Relaxed crystal structures

ThFeIr2 (P4/mmm), relaxed in r2SCAN:
{"group": "P4/mmm", "cell": {"a": 4.271, "c": 3.886}, "sites": [["Th", "1a", 0, 0, 0], ["Fe", "1c", 0.5, 0.5, 0], ["Ir", "2e", 0, 0.5, 0.5]]}

Sm2FeIr3 (R-3m), relaxed in r2SCAN:
{"group": "R-3m", "cell": {"a": 5.534, "c": 12.196}, "sites": [["Sm", "6c", 0, 0, 0.3739], ["Fe", "3a", 0, 0, 0], ["Ir", "9d", 0.5, 0, 0.5]]}
